Relaxed crystal structures

Cu6ZrWS8 (F-43m), relaxed in r2SCAN:
{"group": "F-43m", "cell": {"a": 10.996}, "sites": [["Cu", "24f", 0.254, 0, 0], ["Zr", "4a", 0, 0, 0], ["W", "4b", 0.5, 0.5, 0.5], ["S", "16e", 0.1258, 0.1258, 0.1258], ["S", "16e", 0.6185, 0.6185, 0.6185]]}

Cu6TaNbS8 (F-43m), relaxed in r2SCAN:
{"group": "F-43m", "cell": {"a": 10.978}, "sites": [["Cu", "24f", 0.2496, 0, 0], ["Nb", "4a", 0, 0, 0], ["Ta", "4b", 0.5, 0.5, 0.5], ["S", "16e", 0.1215, 0.1215, 0.1215], ["S", "16e", 0.6213, 0.6213, 0.6213]]}

Cu6SnWS8 (F-43m), relaxed in r2SCAN:
{"group": "F-43m", "cell": {"a": 11.029}, "sites": [["Cu", "24f", 0.2566, 0, 0], ["Sn", "4a", 0, 0, 0], ["W", "4b", 0.5, 0.5, 0.5], ["S", "16e", 0.126, 0.126, 0.126], ["S", "16e", 0.6184, 0.6184, 0.6184]]}

Cu6SnWS8 (F-43m), relaxed in r2SCAN:
{"group": "F-43m", "cell": {"a": 10.806}, "sites": [["Cu", "24f", 0.2486, 0, 0], ["Sn", "4c", 0.25, 0.25, 0.25], ["W", "4b", 0.5, 0.5, 0.5], ["S", "16e", 0.1197, 0.1197, 0.1197], ["S", "16e", 0.6205, 0.6205, 0.6205]]}

Cu3ScS4 (R3m), relaxed in r2SCAN:
{"group": "R3m", "cell": {"a": 3.762, "c": 33.825}, "sites": [["Sc", "3a", 0, 0, 0.7051], ["Cu", "3a", 0, 0, 0.1097], ["Cu", "3a", 0, 0, 0.4972], ["Cu", "3a", 0, 0, 0.9319], ["S", "3a", 0, 0, 0.0004], ["S", "3a", 0, 0, 0.42], ["S", "3a", 0, 0, 0.181], ["S", "3a", 0, 0, 0.2475]]}

LuCu3S4 (R3m), relaxed in r2SCAN:
{"group": "R3m", "cell": {"a": 3.81, "c": 34.423}, "sites": [["Lu", "3a", 0, 0, 0.7075], ["Cu", "3a", 0, 0, 0.1136], ["Cu", "3a", 0, 0, 0.5022], ["Cu", "3a", 0, 0, 0.9321], ["S", "3a", 0, 0, 0.001], ["S", "3a", 0, 0, 0.4233], ["S", "3a", 0, 0, 0.1829], ["S", "3a", 0, 0, 0.2499]]}

LaYCu6S8 (Cm), relaxed in r2SCAN:
{"group": "Cm", "cell": {"a": 6.635, "b": 5.091, "c": 17.956, "beta": 96.72}, "sites": [["Cu", "4b", 0.25, 0.2499, 0], ["Cu", "4b", 0.2944, 0.2483, 0.1477], ["Cu", "4b", 0.2074, 0.2494, 0.852], ["La", "2a", 0.0401, 0, 0.3081], ["Y", "2a", 0.4357, 0, 0.7034], ["S", "2a", 0.0237, 0, 0.0726], ["S", "2a", 0.4777, 0, 0.9313], ["S", "2a", 0.5707, 0, 0.2145], ["S", "2a", 0.9351, 0, 0.7888], ["S", "4b", 0.339, 0.2028, 0.4114], ["S", "4b", 0.1407, 0.2043, 0.612]]}

BaCu6S4 (I4/mmm), relaxed in r2SCAN:
{"group": "I4/mmm", "cell": {"a": 3.898, "c": 23.715}, "sites": [["Ba", "2a", 0, 0, 0], ["Cu", "4d", 0, 0.5, 0.25], ["Cu", "8g", 0, 0.5, 0.131], ["S", "4e", 0, 0, 0.1919], ["S", "4e", 0, 0, 0.4249]]}

Cu6TaVS8 (F-43m), relaxed in r2SCAN:
{"group": "F-43m", "cell": {"a": 10.872}, "sites": [["Cu", "24f", 0.2463, 0, 0], ["V", "4a", 0, 0, 0], ["Ta", "4b", 0.5, 0.5, 0.5], ["S", "16e", 0.1171, 0.1171, 0.1171], ["S", "16e", 0.6223, 0.6223, 0.6223]]}

Cu6TaNbSe8 (F-43m), relaxed in r2SCAN:
{"group": "F-43m", "cell": {"a": 11.33}, "sites": [["Cu", "24f", 0.2498, 0, 0], ["Nb", "4a", 0, 0, 0], ["Ta", "4b", 0.5, 0.5, 0.5], ["Se", "16e", 0.1247, 0.1247, 0.1247], ["Se", "16e", 0.6245, 0.6245, 0.6245]]}

Cu6TiWS8 (F-43m), relaxed in r2SCAN:
{"group": "F-43m", "cell": {"a": 10.871}, "sites": [["Cu", "24f", 0.2505, 0, 0], ["Ti", "4a", 0, 0, 0], ["W", "4b", 0.5, 0.5, 0.5], ["S", "16e", 0.1211, 0.1211, 0.1211], ["S", "16e", 0.6197, 0.6197, 0.6197]]}
